Relaxed structures from a DFT study of interstitial H in amorphous Ga-Zn oxide (Ga:Zn = 1:2)

They can include metastable forms and reference structures, such as a clean host or a free molecule. Learned potentials proposed many of the starting structures, and made any amorphous part.

A periodic cell (Ga24HO84Zn48, charge -1), relaxed in r2SCAN:
157
Lattice="12.6149 0 0 0 12.6149 0 0 0 12.6149" pbc="T T T"
Zn 6.268 1.166 0.21
Zn 4.035 5.928 0.216
Ga 1.152 6.986 0.229
O 4.569 12.527 0.605
O 1.494 0.003 0.791
O 8.134 0.64 0.919
O 8.326 4.375 0.94
Zn 6.484 3.967 0.961
Zn 10.635 6.579 1.016
O 4.271 9.254 1.02
O 9.267 7.959 1.116
O 10.81 0.862 1.22
O 12.317 7.523 1.162
Zn 11.347 2.789 1.447
O 10.857 4.591 1.355
O 5.208 5.232 1.433
O 2.511 6.617 1.382
Ga 8.11 11.391 1.479
Ga 3.068 0.233 1.653
Zn 12.492 0.208 1.725
Zn 4.995 10.815 1.675
O 6.307 2.275 2.145
Ga 1.742 3.078 2.149
Zn 3.289 8.324 2.291
O 3.248 1.901 2.471
O 9.366 10.569 2.511
O 6.573 11.312 2.514
O 0.185 2.117 2.608
Zn 9.125 4.935 2.609
Ga 0.05 8.258 2.791
Ga 9.493 8.631 2.809
Zn 8.075 1.855 2.881
O 1.624 9.122 2.916
O 3.122 11.578 2.978
Ga 4.899 2.234 3.316
Zn 5.191 5.622 3.263
Zn 2.154 6.074 3.277
O 10.023 6.497 3.375
O 11.211 9.047 3.493
O 12.481 11.975 3.52
O 1.753 4.262 3.588
O 3.818 6.997 3.681
Zn 10.805 10.998 3.697
O 7.072 5.724 3.827
Zn 1.427 10.805 3.774
O 8.954 3.445 3.965
O 0.417 6.848 4.033
O 8.55 0.546 4.145
O 4.697 3.872 4.127
Zn 6.964 12.092 4.21
Zn 12.431 1.118 4.321
O 8.413 8.594 4.364
O 5.288 0.754 4.48
Ga 11.329 6.193 4.587
Zn 3.901 11.973 4.684
Ga 7.283 7.245 4.809
O 11.624 4.36 4.948
Ga 0.827 3.915 5.115
Zn 3.818 8.122 5.235
Ga 10.212 3.177 5.321
Zn 7.676 4.451 5.289
O 0.993 2.122 5.449
O 3.916 10.091 5.371
O 5.789 7.99 5.642
O 10.988 1.527 5.654
Zn 0.621 8.015 5.73
O 0.722 9.988 5.701
O 10.388 11.045 5.689
Zn 9.432 0.214 5.806
O 7.269 11.076 5.848
Zn 8.799 9.819 5.865
Ga 4.794 3.86 5.95
Zn 5.735 9.917 6.064
O 2.689 12.44 6.139
O 6.499 3.128 6.18
O 11.347 7.148 6.173
Zn 5.377 1.245 6.364
O 7.679 6.235 6.399
O 2.368 7.491 6.399
O 3.812 2.455 6.543
Ga 2.267 1.507 6.637
O 1.396 4.739 6.638
O 4.485 5.46 6.748
Zn 2.412 10.582 6.67
Ga 11.902 10.636 6.743
O 9.267 3.748 6.808
Zn 9.282 6.995 7.129
Ga 2.734 5.901 7.173
Zn 5.91 6.729 7.251
Zn 12.047 1.393 7.434
O 8.526 0.596 7.517
Zn 7.865 2.495 7.455
O 8.76 8.83 7.609
O 0.044 12.118 7.633
Zn 7.129 11.686 7.843
O 5.671 0.361 7.956
O 11.452 9.364 8.011
O 5.828 10.14 7.989
Zn 11.695 7.366 8.094
O 1.302 2.042 8.157
O 2.745 9.732 8.323
Zn 1.038 4.019 8.457
Zn 10.172 4.147 8.612
O 10.116 6.177 8.637
O 10.681 2.029 8.716
O 5.336 7.735 8.79
Ga 4.444 9.395 8.883
O 10.406 11.616 8.918
O 2.598 5.33 8.97
Zn 7.184 8.896 8.953
Ga 9.794 9.827 8.993
Ga 9.531 0.635 9.106
O 7.202 2.425 9.25
O 12.023 4.161 9.431
O 8.043 10.648 9.362
Ga 5.698 1.365 9.485
Ga 12.146 11.819 9.451
O 4.222 2.441 9.564
O 0.248 7.147 9.573
Zn 2.483 1.732 9.738
Zn 4.162 4.364 9.754
O 5.936 5.061 9.866
Zn 2.228 10.709 9.9
Zn 9.138 6.552 10.306
Zn 2.151 6.769 10.272
O 0.41 10.536 10.362
Zn 11.843 2.455 10.451
Ga 7.078 3.769 10.504
O 8.775 4.469 10.532
Zn 5.858 6.874 10.525
Zn 12.301 8.793 10.521
O 2.654 12.542 10.488
Zn 12.045 5.678 10.61
O 7.63 7.749 10.596
O 10.275 8.9 10.557
O 4.118 10.092 10.616
O 12.092 0.532 10.69
O 8.963 0.502 10.845
O 6.016 0.188 10.91
Zn 7.634 11.634 10.972
O 1.256 2.526 11.144
O 4.035 7.01 11.254
Zn 4.329 11.946 11.325
Zn 1.122 0.483 11.634
O 1.614 8.255 11.597
O 10.49 6.022 11.701
O 3.575 4.17 11.781
O 1.072 5.442 11.785
O 6.221 2.936 11.931
O 10.506 2.717 11.974
H 4.296 3.545 12.008
Zn 3.537 8.799 11.951
Zn 8.84 8.846 12.019
Ga 9.675 4.377 12.276
Ga 9.659 1.076 12.425
Ga 1.781 3.778 12.392
O 7.94 10.517 12.489

A periodic cell (Ga24HO84Zn48, charge -1), relaxed in HSE06:
157
Lattice="12.6149 0 0 0 12.6149 0 0 0 12.6149" pbc="T T T"
Zn 6.197 1.157 0.245
Zn 4.08 5.899 0.209
Ga 1.19 6.966 0.215
O 4.526 12.475 0.603
O 1.465 0.02 0.789
O 8.123 0.614 0.85
Zn 6.511 3.905 1.023
Zn 10.666 6.601 0.975
O 4.285 9.232 1.009
O 12.35 7.514 1.132
O 9.257 7.928 1.123
O 10.795 0.9 1.181
O 8.415 3.764 1.274
O 5.442 5.396 1.343
O 10.818 4.614 1.393
O 2.545 6.577 1.363
Zn 11.341 2.799 1.45
Ga 8.116 11.392 1.466
Zn 5.045 10.786 1.623
Ga 3.039 0.198 1.656
Zn 12.454 0.205 1.711
O 6.231 2.18 2.119
Ga 1.74 3.051 2.143
Zn 3.285 8.312 2.271
O 3.224 1.869 2.475
O 9.373 10.55 2.479
O 6.588 11.302 2.505
O 0.165 2.128 2.606
Zn 8.159 1.962 2.685
Zn 9.178 4.905 2.718
Ga 0.056 8.234 2.769
Ga 9.496 8.617 2.808
O 1.619 9.111 2.883
O 3.067 11.582 2.999
Zn 5.239 5.639 3.197
Ga 4.875 2.194 3.32
Zn 2.171 6.057 3.264
O 10.051 6.493 3.429
O 11.22 9.032 3.46
O 12.454 11.972 3.494
O 1.778 4.237 3.578
O 3.842 6.985 3.653
Zn 10.796 10.972 3.691
O 7.097 5.744 3.836
Zn 1.392 10.785 3.755
O 8.547 0.636 4.043
O 0.444 6.83 3.983
O 8.962 3.475 4.072
O 4.753 3.87 4.075
Zn 6.977 12.175 4.165
Zn 12.418 1.111 4.304
O 8.43 8.589 4.369
O 5.274 0.745 4.499
Ga 11.376 6.203 4.623
Zn 3.887 11.963 4.677
Ga 7.299 7.251 4.824
O 11.649 4.356 4.973
Ga 0.844 3.892 5.095
Zn 3.856 8.125 5.199
Ga 10.237 3.175 5.348
Zn 7.662 4.442 5.282
O 0.987 2.1 5.444
O 3.931 10.09 5.366
O 10.991 1.518 5.645
O 5.815 8.017 5.638
Zn 9.388 0.247 5.728
Zn 0.667 8.016 5.723
O 0.716 10.001 5.69
O 10.378 11.058 5.676
O 7.289 11.12 5.819
Ga 4.802 3.879 5.901
Zn 8.795 9.824 5.865
Zn 5.755 9.948 6.053
O 6.494 3.156 6.216
O 11.552 7.119 6.201
O 2.736 12.447 6.175
Zn 5.368 1.278 6.373
O 7.618 6.21 6.415
O 2.413 7.5 6.372
O 3.805 2.484 6.477
Ga 2.286 1.511 6.614
O 1.429 4.714 6.606
O 4.467 5.464 6.702
Zn 2.413 10.584 6.654
Ga 11.884 10.627 6.734
O 9.31 3.748 6.842
Ga 2.728 5.905 7.134
Zn 5.846 6.742 7.239
Zn 12.086 1.351 7.401
Zn 9.04 6.952 7.389
O 8.545 0.657 7.494
Zn 7.848 2.548 7.518
O 8.729 8.839 7.629
O 0.052 12.087 7.634
Zn 7.145 11.725 7.818
O 5.733 0.436 7.97
O 11.405 9.372 8.002
O 5.813 10.199 7.977
O 1.337 2.032 8.138
Zn 11.628 7.378 8.108
O 2.742 9.738 8.312
Zn 1.1 4 8.431
Zn 10.412 4.149 8.388
O 10.748 2.018 8.692
O 10.058 6.117 8.717
O 5.359 7.791 8.775
O 2.579 5.364 8.937
Ga 4.441 9.43 8.859
O 10.41 11.627 8.898
Zn 7.158 8.957 8.983
Ga 9.781 9.851 9.011
Ga 9.563 0.651 9.068
O 7.216 2.505 9.335
O 12.079 4.168 9.39
O 8.043 10.692 9.351
Ga 12.142 11.811 9.449
Ga 5.722 1.404 9.51
O 4.223 2.453 9.535
O 0.186 7.155 9.599
Zn 2.501 1.704 9.725
Zn 4.101 4.375 9.749
O 5.862 5.085 9.804
Zn 2.22 10.692 9.899
Zn 2.119 6.785 10.254
Zn 11.858 2.452 10.437
Zn 9.069 6.47 10.44
O 0.403 10.53 10.356
Zn 5.849 6.886 10.501
Zn 12.273 8.801 10.547
O 2.652 12.528 10.48
Ga 6.905 3.81 10.599
Zn 12.035 5.656 10.623
O 7.617 7.773 10.592
O 10.262 8.949 10.58
O 4.118 10.091 10.601
O 12.101 0.525 10.678
O 8.986 0.522 10.799
O 6.01 0.212 10.921
Zn 7.651 11.673 10.976
O 1.271 2.523 11.125
O 8.401 4.679 11.08
O 4.032 6.995 11.24
Zn 4.331 11.94 11.306
Zn 1.129 0.476 11.622
O 1.63 8.247 11.595
O 10.495 5.934 11.728
O 3.595 4.159 11.806
O 1.08 5.425 11.779
O 10.49 2.743 11.927
Zn 3.567 8.778 11.932
O 6.018 2.948 11.982
H 4.35 3.541 11.986
Zn 8.812 8.856 12.025
Ga 9.643 1.104 12.389
Ga 1.8 3.765 12.375
Ga 9.613 4.31 12.448
O 7.915 10.521 12.48

A periodic cell (Ga24O84Zn48), relaxed in r2SCAN:
156
Lattice="12.6149 0 0 0 12.6149 0 0 0 12.6149" pbc="T T T"
Zn 6.296 1.145 0.207
Zn 3.996 5.849 0.237
Ga 1.115 7.011 0.246
O 4.586 12.487 0.605
O 1.504 0.05 0.769
Zn 6.439 3.984 0.881
O 8.303 4.437 0.926
O 8.164 0.619 0.977
Zn 10.621 6.58 1.036
O 4.248 9.266 1.038
O 9.242 7.952 1.141
O 10.847 0.893 1.229
O 12.289 7.558 1.188
Zn 11.386 2.811 1.441
O 10.848 4.591 1.374
O 5.329 5.372 1.41
O 2.484 6.622 1.374
Ga 8.133 11.374 1.505
Ga 3.085 0.153 1.637
Zn 5.12 10.764 1.601
Zn 12.499 0.157 1.717
O 6.354 2.281 2.145
Zn 3.283 8.341 2.321
O 3.32 1.825 2.538
O 9.375 10.54 2.529
O 6.597 11.324 2.543
O 0.203 2.06 2.603
Zn 9.075 4.931 2.613
Ga 0.034 8.265 2.825
Ga 9.468 8.599 2.839
Zn 8.127 1.825 2.871
O 1.613 9.111 2.972
O 3.037 11.586 3.018
Ga 1.833 2.609 3.203
Zn 2.133 6.117 3.245
Zn 5.183 5.607 3.253
Ga 5.015 2.196 3.355
O 9.968 6.498 3.385
O 12.447 11.961 3.532
O 11.184 9.007 3.554
O 1.685 4.349 3.669
O 3.808 6.992 3.687
Zn 10.789 10.958 3.735
O 7.05 5.691 3.874
Zn 1.405 10.796 3.852
O 8.962 3.43 3.982
O 4.628 3.833 4.113
O 0.392 6.835 4.066
O 8.604 0.539 4.176
Zn 7.012 12.077 4.244
Zn 12.282 1.073 4.343
O 8.386 8.583 4.394
O 5.322 0.707 4.509
Ga 11.269 6.256 4.601
Zn 3.932 11.92 4.669
Ga 7.266 7.224 4.838
O 11.565 4.411 5.018
O 1.213 2.211 5.067
Ga 0.744 4.081 5.222
Zn 7.666 4.441 5.317
Zn 3.805 8.078 5.273
Ga 10.18 3.19 5.365
O 3.906 10.067 5.399
O 11.051 1.574 5.736
O 5.769 7.957 5.669
O 0.704 9.964 5.735
O 10.386 11.041 5.723
Zn 0.643 7.991 5.758
Zn 9.437 0.194 5.854
Ga 4.768 3.842 5.946
Zn 8.791 9.799 5.894
O 7.26 11.053 5.876
O 2.57 12.416 6.017
Zn 5.733 9.881 6.076
O 6.47 3.096 6.152
O 11.319 7.181 6.191
Zn 5.385 1.223 6.389
O 7.671 6.223 6.437
Ga 2.238 1.497 6.511
O 3.797 2.41 6.511
O 2.37 7.438 6.455
Zn 2.406 10.58 6.683
O 9.226 3.739 6.842
O 1.38 4.74 6.751
O 4.471 5.422 6.776
Ga 11.892 10.612 6.779
Zn 9.261 6.991 7.172
Ga 2.755 5.878 7.295
Zn 5.897 6.699 7.281
Zn 7.834 2.464 7.436
O 8.496 0.571 7.524
Zn 11.975 1.329 7.567
O 8.739 8.828 7.64
O 0.025 12.086 7.691
Zn 7.089 11.658 7.864
O 5.626 0.324 7.978
O 1.239 2.033 7.996
O 5.804 10.097 8.006
Zn 11.688 7.399 8.093
O 11.433 9.377 8.07
O 2.711 9.71 8.329
Zn 0.991 4.003 8.523
Zn 10.075 4.151 8.691
O 10.13 6.206 8.678
O 10.599 2.011 8.763
O 5.269 7.689 8.805
Ga 4.41 9.362 8.893
O 10.358 11.613 8.945
Zn 7.149 8.885 8.978
Ga 9.75 9.824 9.025
Ga 9.448 0.612 9.148
O 2.578 5.283 9.087
O 7.195 2.383 9.228
O 8.004 10.646 9.388
Ga 5.681 1.347 9.501
O 4.184 2.4 9.543
O 11.973 4.152 9.465
Ga 12.09 11.774 9.501
Zn 2.473 1.614 9.557
O 0.248 7.172 9.569
O 5.969 5.028 9.931
Zn 2.184 10.645 9.925
Zn 4.224 4.269 10.033
Zn 2.166 6.872 10.233
Zn 9.084 6.575 10.316
O 0.377 10.529 10.439
O 2.624 12.509 10.441
Zn 11.726 2.43 10.459
Ga 7.15 3.733 10.484
O 8.844 4.443 10.453
Zn 11.898 5.757 10.536
Zn 5.82 6.851 10.55
O 7.582 7.754 10.608
Zn 12.246 8.79 10.552
O 10.233 8.902 10.591
O 4.079 10.074 10.623
O 12.06 0.518 10.712
O 5.993 0.165 10.918
O 8.936 0.472 10.898
O 1.2 2.486 10.97
Zn 7.601 11.606 11.01
O 4.002 7.003 11.267
Zn 4.304 11.933 11.307
Zn 1.115 0.432 11.598
O 1.596 8.256 11.605
Ga 1.803 3.984 11.69
O 10.411 6.056 11.725
O 6.463 2.859 11.934
O 3.522 4.195 11.9
O 0.79 5.455 11.867
O 10.472 2.723 11.995
Zn 3.549 8.773 11.976
Zn 8.799 8.829 12.058
Ga 9.659 4.39 12.293
Ga 9.649 1.078 12.461
O 7.872 10.491 12.533
